Relaxed structures from a DFT study of these cases:
- acetone adsorbed on bare Cu(111)
- the reaction acetone → C3H5O* + H* (by C-H scission) on bare Cu(111)

They can include metastable forms and reference structures, such as a clean host or a free molecule. Learned potentials proposed many of the starting structures, and made any amorphous part.

A slab (C3Cu64H6O), relaxed in r2SCAN+rVV10 with the first 32 atoms held:
74
Lattice="10.07 0 0 -5.035 8.7209 0 0 0 25" pbc="T T F"
Cu 0 1.454 6
Cu 2.518 1.454 6
Cu 5.035 1.454 6
Cu 7.552 1.454 6
Cu -1.259 3.634 6
Cu 1.259 3.634 6
Cu 3.776 3.634 6
Cu 6.294 3.634 6
Cu -2.518 5.814 6
Cu 0 5.814 6
Cu 2.518 5.814 6
Cu 5.035 5.814 6
Cu -3.776 7.994 6
Cu -1.259 7.994 6
Cu 1.259 7.994 6
Cu 3.776 7.994 6
Cu 1.259 0.727 8.056
Cu 3.776 0.727 8.056
Cu 6.294 0.727 8.056
Cu 8.811 0.727 8.056
Cu 0 2.907 8.056
Cu 2.518 2.907 8.056
Cu 5.035 2.907 8.056
Cu 7.552 2.907 8.056
Cu -1.259 5.087 8.056
Cu 1.259 5.087 8.056
Cu 3.776 5.087 8.056
Cu 6.294 5.087 8.056
Cu -2.518 7.267 8.056
Cu 0 7.267 8.056
Cu 2.518 7.267 8.056
Cu 5.035 7.267 8.056
Cu -0.007 0.019 10.118
Cu 2.513 0.005 10.095
Cu 5.028 0.005 10.1
Cu 7.543 0.006 10.094
Cu -1.256 2.179 10.127
Cu 1.239 2.178 10.128
Cu 3.769 2.186 10.096
Cu 6.286 2.187 10.098
Cu -0.005 4.366 10.098
Cu 2.512 4.364 10.096
Cu 5.026 4.364 10.097
Cu 7.542 4.365 10.095
Cu -1.266 6.545 10.101
Cu 1.252 6.545 10.101
Cu 3.77 6.538 10.087
Cu 6.285 6.542 10.092
Cu 2.527 1.458 12.13
Cu 5.024 1.46 12.144
Cu 7.518 1.456 12.125
Cu 3.77 3.641 12.138
Cu 6.282 3.643 12.138
Cu -1.275 3.669 12.117
Cu 1.259 3.657 12.129
Cu -2.529 5.822 12.14
Cu -0.007 5.826 12.141
Cu 2.51 5.819 12.143
Cu 5.026 5.818 12.136
Cu -3.771 7.983 12.111
Cu -1.263 7.999 12.139
Cu 1.247 7.998 12.141
Cu 3.754 7.974 12.097
Cu 0.005 1.457 12.24
O -0.579 1.423 14.277
H -4.351 7.613 14.814
H 1.616 0.367 15.07
C 9.561 0.579 15.17
C -4.29 8.533 15.418
H 2.999 7.939 15.648
H 7.533 0.919 15.741
C 8.342 0.226 15.956
H -4.184 8.234 16.46
H 8.553 0.181 17.026

A slab (C3Cu64H6O), relaxed in r2SCAN+rVV10 with the first 32 atoms held:
74
Lattice="10.07 0 0 -5.035 8.7209 0 0 0 25" pbc="T T F"
Cu 0 1.454 6
Cu 2.518 1.454 6
Cu 5.035 1.454 6
Cu 7.552 1.454 6
Cu -1.259 3.634 6
Cu 1.259 3.634 6
Cu 3.776 3.634 6
Cu 6.294 3.634 6
Cu -2.518 5.814 6
Cu 0 5.814 6
Cu 2.518 5.814 6
Cu 5.035 5.814 6
Cu -3.776 7.994 6
Cu -1.259 7.994 6
Cu 1.259 7.994 6
Cu 3.776 7.994 6
Cu 1.259 0.727 8.056
Cu 3.776 0.727 8.056
Cu 6.294 0.727 8.056
Cu 8.811 0.727 8.056
Cu 0 2.907 8.056
Cu 2.518 2.907 8.056
Cu 5.035 2.907 8.056
Cu 7.552 2.907 8.056
Cu -1.259 5.087 8.056
Cu 1.259 5.087 8.056
Cu 3.776 5.087 8.056
Cu 6.294 5.087 8.056
Cu -2.518 7.267 8.056
Cu 0 7.267 8.056
Cu 2.518 7.267 8.056
Cu 5.035 7.267 8.056
Cu 2.509 0.003 10.098
Cu 5.028 0.001 10.092
Cu 7.543 0.002 10.094
Cu 10.061 0.004 10.1
Cu 1.25 2.186 10.098
Cu 3.767 2.184 10.093
Cu 6.287 2.201 10.127
Cu 8.803 2.184 10.098
Cu -0.007 4.367 10.094
Cu 2.507 4.368 10.092
Cu 5.042 4.358 10.127
Cu 7.534 4.359 10.128
Cu -1.264 6.544 10.094
Cu 1.252 6.546 10.098
Cu 3.766 6.545 10.094
Cu 6.285 6.546 10.098
Cu 5.012 1.439 12.113
Cu 7.554 1.439 12.123
Cu -0.007 1.455 12.14
Cu 2.501 1.455 12.132
Cu -1.24 3.634 12.119
Cu 1.251 3.64 12.141
Cu 3.742 3.639 12.114
Cu -2.519 5.847 12.118
Cu -0.007 5.821 12.133
Cu 2.506 5.82 12.139
Cu 5.014 5.84 12.124
Cu -3.788 8.004 12.14
Cu -1.267 8.001 12.141
Cu 1.248 7.998 12.138
Cu 3.764 7.999 12.141
Cu 6.27 3.633 12.253
O 6.596 3.797 14.301
H 4.812 1.839 14.778
H 3.986 3.379 14.771
C 4.711 2.778 15.335
C 6.027 3.48 15.341
H 4.331 2.577 16.335
H -2.46 4.308 16.515
C 6.661 3.797 16.656
H 6.808 2.871 17.219
H 5.981 4.414 17.249

A slab (C3Cu64H6O), relaxed in r2SCAN+rVV10 with the first 32 atoms held:
74
Lattice="10.07 0 0 -5.035 8.7209 0 0 0 25" pbc="T T F"
Cu 0 1.454 6
Cu 2.518 1.454 6
Cu 5.035 1.454 6
Cu 7.552 1.454 6
Cu -1.259 3.634 6
Cu 1.259 3.634 6
Cu 3.776 3.634 6
Cu 6.294 3.634 6
Cu -2.518 5.814 6
Cu 0 5.814 6
Cu 2.518 5.814 6
Cu 5.035 5.814 6
Cu -3.776 7.994 6
Cu -1.259 7.994 6
Cu 1.259 7.994 6
Cu 3.776 7.994 6
Cu 1.259 0.727 8.056
Cu 3.776 0.727 8.056
Cu 6.294 0.727 8.056
Cu 8.811 0.727 8.056
Cu 0 2.907 8.056
Cu 2.518 2.907 8.056
Cu 5.035 2.907 8.056
Cu 7.552 2.907 8.056
Cu -1.259 5.087 8.056
Cu 1.259 5.087 8.056
Cu 3.776 5.087 8.056
Cu 6.294 5.087 8.056
Cu -2.518 7.267 8.056
Cu 0 7.267 8.056
Cu 2.518 7.267 8.056
Cu 5.035 7.267 8.056
Cu 2.506 0.004 10.096
Cu 5.026 0.003 10.096
Cu 7.547 0.006 10.099
Cu 10.062 0.004 10.098
Cu 1.252 2.193 10.118
Cu 3.769 2.179 10.095
Cu 6.287 2.184 10.102
Cu 8.803 2.182 10.098
Cu 0 4.359 10.106
Cu 2.507 4.366 10.126
Cu 5.032 4.367 10.094
Cu 7.545 4.367 10.096
Cu 1.26 6.542 10.104
Cu 3.763 6.54 10.116
Cu 6.284 6.548 10.097
Cu -1.277 6.551 10.08
Cu 2.516 1.448 12.134
Cu -0.014 1.452 12.141
Cu 5.032 1.45 12.143
Cu 7.544 1.458 12.143
Cu -1.28 3.636 12.127
Cu 3.808 3.616 12.106
Cu 6.295 3.638 12.143
Cu -2.531 5.822 12.14
Cu -0.047 5.842 12.076
Cu 5.038 5.818 12.134
Cu -3.786 7.999 12.139
Cu -1.273 8.001 12.14
Cu 1.246 8.01 12.129
Cu 3.77 8.006 12.142
Cu 1.24 3.62 12.184
Cu 2.52 5.838 12.177
O 1.789 4.746 14.111
H -0.935 4.633 15.023
C 1.09 5.145 15.048
H 0.507 7.152 15.092
H 0.13 3.258 15.313
H 2.245 6.921 15.305
C -0.03 4.307 15.558
C 1.269 6.525 15.58
H -0.206 4.45 16.624
H 1.099 6.579 16.655

A slab (C3Cu64H6O), relaxed in r2SCAN+rVV10 with the first 32 atoms held:
74
Lattice="10.07 0 0 -5.035 8.7209 0 0 0 25" pbc="T T F"
Cu 0 1.454 6
Cu 2.518 1.454 6
Cu 5.035 1.454 6
Cu 7.552 1.454 6
Cu -1.259 3.634 6
Cu 1.259 3.634 6
Cu 3.776 3.634 6
Cu 6.294 3.634 6
Cu -2.518 5.814 6
Cu 0 5.814 6
Cu 2.518 5.814 6
Cu 5.035 5.814 6
Cu -3.776 7.994 6
Cu -1.259 7.994 6
Cu 1.259 7.994 6
Cu 3.776 7.994 6
Cu 1.259 0.727 8.056
Cu 3.776 0.727 8.056
Cu 6.294 0.727 8.056
Cu 8.811 0.727 8.056
Cu 0 2.907 8.056
Cu 2.518 2.907 8.056
Cu 5.035 2.907 8.056
Cu 7.552 2.907 8.056
Cu -1.259 5.087 8.056
Cu 1.259 5.087 8.056
Cu 3.776 5.087 8.056
Cu 6.294 5.087 8.056
Cu -2.518 7.267 8.056
Cu 0 7.267 8.056
Cu 2.518 7.267 8.056
Cu 5.035 7.267 8.056
Cu 2.511 0.007 10.094
Cu 5.025 0.007 10.092
Cu 1.254 2.184 10.094
Cu 3.77 2.185 10.098
Cu 6.283 2.185 10.094
Cu 8.802 2.185 10.098
Cu -0.008 4.364 10.099
Cu 2.511 4.362 10.092
Cu 5.026 4.362 10.094
Cu 7.544 4.365 10.1
Cu -1.268 6.546 10.099
Cu 1.249 6.545 10.093
Cu 6.286 6.544 10.097
Cu 3.77 6.561 10.126
Cu 2.524 8.718 10.127
Cu 5.017 8.719 10.128
Cu 0 1.486 12.118
Cu 2.511 1.461 12.134
Cu 5.023 1.46 12.139
Cu 7.531 1.479 12.121
Cu -1.27 3.644 12.14
Cu 1.251 3.641 12.14
Cu 3.766 3.637 12.138
Cu 6.283 3.638 12.141
Cu -2.524 5.816 12.141
Cu -0.016 5.817 12.133
Cu 2.496 5.801 12.113
Cu 5.038 5.8 12.123
Cu -3.757 7.994 12.118
Cu -1.266 8.001 12.142
Cu 1.225 7.999 12.115
Cu 3.755 7.99 12.25
O 4.047 8.24 14.292
H 2.612 6.034 14.811
H 1.533 7.406 14.759
C 2.344 6.954 15.344
C 3.513 7.879 15.338
H 1.991 6.717 16.346
H -0.164 0.341 16.487
C 4.037 8.383 16.643
H 8.268 0.165 17.187
H 4.347 7.536 17.263

A slab (C3Cu64H6O), relaxed in r2SCAN+rVV10 with the first 32 atoms held:
74
Lattice="10.07 0 0 -5.035 8.7209 0 0 0 25" pbc="T T F"
Cu 0 1.454 6
Cu 2.518 1.454 6
Cu 5.035 1.454 6
Cu 7.552 1.454 6
Cu -1.259 3.634 6
Cu 1.259 3.634 6
Cu 3.776 3.634 6
Cu 6.294 3.634 6
Cu -2.518 5.814 6
Cu 0 5.814 6
Cu 2.518 5.814 6
Cu 5.035 5.814 6
Cu -3.776 7.994 6
Cu -1.259 7.994 6
Cu 1.259 7.994 6
Cu 3.776 7.994 6
Cu 1.259 0.727 8.056
Cu 3.776 0.727 8.056
Cu 6.294 0.727 8.056
Cu 8.811 0.727 8.056
Cu 0 2.907 8.056
Cu 2.518 2.907 8.056
Cu 5.035 2.907 8.056
Cu 7.552 2.907 8.056
Cu -1.259 5.087 8.056
Cu 1.259 5.087 8.056
Cu 3.776 5.087 8.056
Cu 6.294 5.087 8.056
Cu -2.518 7.267 8.056
Cu 0 7.267 8.056
Cu 2.518 7.267 8.056
Cu 5.035 7.267 8.056
Cu -0.009 0.019 10.127
Cu 2.51 0.002 10.094
Cu 5.027 0.005 10.1
Cu 7.544 0.003 10.098
Cu -1.257 2.18 10.127
Cu 1.239 2.178 10.119
Cu 3.771 2.188 10.091
Cu 6.285 2.188 10.095
Cu -0.01 4.366 10.095
Cu 2.516 4.368 10.088
Cu 5.027 4.367 10.098
Cu 7.543 4.365 10.098
Cu -1.267 6.546 10.099
Cu 1.252 6.545 10.1
Cu 3.77 6.545 10.097
Cu 6.285 6.544 10.096
Cu 2.53 1.457 12.11
Cu 5.023 1.461 12.14
Cu 7.515 1.452 12.118
Cu 3.768 3.641 12.138
Cu 6.281 3.641 12.136
Cu -1.278 3.662 12.126
Cu 1.264 3.663 12.099
Cu -2.529 5.822 12.143
Cu -0.009 5.824 12.139
Cu 2.509 5.818 12.143
Cu 5.025 5.818 12.139
Cu -3.776 7.986 12.128
Cu -1.266 7.997 12.138
Cu 1.244 7.996 12.141
Cu 3.756 7.984 12.131
Cu -0.005 1.448 12.24
O -0.196 1.979 14.295
H 2.651 1.718 14.847
H 1.59 0.32 15.048
C 0.641 2.233 15.16
C 1.795 1.324 15.417
H 1.324 4.193 15.413
H -0.396 3.995 15.776
C 0.583 3.535 15.889
H 2.084 1.313 16.468
H 0.862 3.438 16.938

A slab (C3Cu64H6O), relaxed in r2SCAN+rVV10 with the first 32 atoms held:
74
Lattice="10.07 0 0 -5.035 8.7209 0 0 0 25" pbc="T T F"
Cu 0 1.454 6
Cu 2.518 1.454 6
Cu 5.035 1.454 6
Cu 7.552 1.454 6
Cu -1.259 3.634 6
Cu 1.259 3.634 6
Cu 3.776 3.634 6
Cu 6.294 3.634 6
Cu -2.518 5.814 6
Cu 0 5.814 6
Cu 2.518 5.814 6
Cu 5.035 5.814 6
Cu -3.776 7.994 6
Cu -1.259 7.994 6
Cu 1.259 7.994 6
Cu 3.776 7.994 6
Cu 1.259 0.727 8.056
Cu 3.776 0.727 8.056
Cu 6.294 0.727 8.056
Cu 8.811 0.727 8.056
Cu 0 2.907 8.056
Cu 2.518 2.907 8.056
Cu 5.035 2.907 8.056
Cu 7.552 2.907 8.056
Cu -1.259 5.087 8.056
Cu 1.259 5.087 8.056
Cu 3.776 5.087 8.056
Cu 6.294 5.087 8.056
Cu -2.518 7.267 8.056
Cu 0 7.267 8.056
Cu 2.518 7.267 8.056
Cu 5.035 7.267 8.056
Cu 2.508 0.008 10.094
Cu 10.064 0.007 10.093
Cu 1.251 2.185 10.098
Cu 3.767 2.184 10.097
Cu 6.286 2.186 10.099
Cu 8.805 2.184 10.096
Cu -0.006 4.362 10.095
Cu 2.509 4.359 10.089
Cu 5.027 4.363 10.1
Cu 7.545 4.364 10.101
Cu -1.267 6.545 10.099
Cu 3.772 6.545 10.09
Cu 6.286 6.546 10.099
Cu 1.249 6.558 10.121
Cu 0.003 8.719 10.128
Cu 2.496 8.719 10.125
Cu -0.008 1.461 12.136
Cu 2.505 1.462 12.138
Cu 5.019 1.481 12.126
Cu 7.551 1.477 12.129
Cu -1.267 3.639 12.143
Cu 1.251 3.638 12.139
Cu 3.765 3.64 12.143
Cu 6.284 3.644 12.141
Cu -2.533 5.817 12.139
Cu -0.022 5.799 12.119
Cu 2.527 5.797 12.098
Cu 5.029 5.817 12.137
Cu -3.788 8.001 12.14
Cu -1.296 8 12.119
Cu 3.788 7.998 12.116
Cu 1.261 8.008 12.243
O 0.91 7.66 14.3
H 3.581 6.703 14.802
H 3.247 8.422 15.011
C 1.562 7.121 15.193
C 3.006 7.431 15.397
H 1.302 5.088 15.616
H -0.148 6.062 15.907
C 0.935 6.043 16.014
H 3.313 7.321 16.438
H 1.235 6.094 17.062

A slab (C3Cu64H6O), relaxed in r2SCAN+rVV10 with the first 32 atoms held:
74
Lattice="10.07 0 0 -5.035 8.7209 0 0 0 25" pbc="T T F"
Cu 0 1.454 6
Cu 2.518 1.454 6
Cu 5.035 1.454 6
Cu 7.552 1.454 6
Cu -1.259 3.634 6
Cu 1.259 3.634 6
Cu 3.776 3.634 6
Cu 6.294 3.634 6
Cu -2.518 5.814 6
Cu 0 5.814 6
Cu 2.518 5.814 6
Cu 5.035 5.814 6
Cu -3.776 7.994 6
Cu -1.259 7.994 6
Cu 1.259 7.994 6
Cu 3.776 7.994 6
Cu 1.259 0.727 8.056
Cu 3.776 0.727 8.056
Cu 6.294 0.727 8.056
Cu 8.811 0.727 8.056
Cu 0 2.907 8.056
Cu 2.518 2.907 8.056
Cu 5.035 2.907 8.056
Cu 7.552 2.907 8.056
Cu -1.259 5.087 8.056
Cu 1.259 5.087 8.056
Cu 3.776 5.087 8.056
Cu 6.294 5.087 8.056
Cu -2.518 7.267 8.056
Cu 0 7.267 8.056
Cu 2.518 7.267 8.056
Cu 5.035 7.267 8.056
Cu 2.508 0.004 10.099
Cu 5.023 0.021 10.128
Cu 7.545 0.023 10.113
Cu 10.056 0.001 10.094
Cu -1.266 2.191 10.075
Cu 1.265 2.174 10.118
Cu 3.755 2.171 10.147
Cu 6.278 2.182 10.101
Cu 5.038 4.343 10.127
Cu -2.518 4.368 10.07
Cu -0.022 4.36 10.104
Cu 2.528 4.356 10.112
Cu 1.256 6.544 10.087
Cu 3.764 6.54 10.088
Cu 6.287 6.542 10.091
Cu -1.259 6.561 10.106
Cu -0.042 1.447 12.103
Cu 1.229 3.645 12.103
Cu 6.345 3.676 12.142
Cu -2.522 5.836 12.108
Cu -0.005 5.823 12.129
Cu 2.504 5.817 12.13
Cu 5.023 5.82 12.123
Cu -3.834 7.96 12.12
Cu 1.264 7.983 12.126
Cu 3.753 7.988 12.131
Cu 2.411 1.382 12.204
Cu 5.081 1.455 12.171
Cu 7.565 1.459 12.175
Cu -1.256 3.646 12.182
Cu 3.773 3.658 12.185
Cu -1.279 7.992 12.153
H 7.554 2.915 13.115
O 4.287 2.408 13.849
C 2.934 0.489 14.139
H -1.214 8.561 14.113
C 3.203 1.86 14.324
H 2.083 0.065 14.661
H 2.259 3.736 14.762
H 1.305 2.306 15.245
C 2.309 2.721 15.163
H 2.745 2.779 16.166
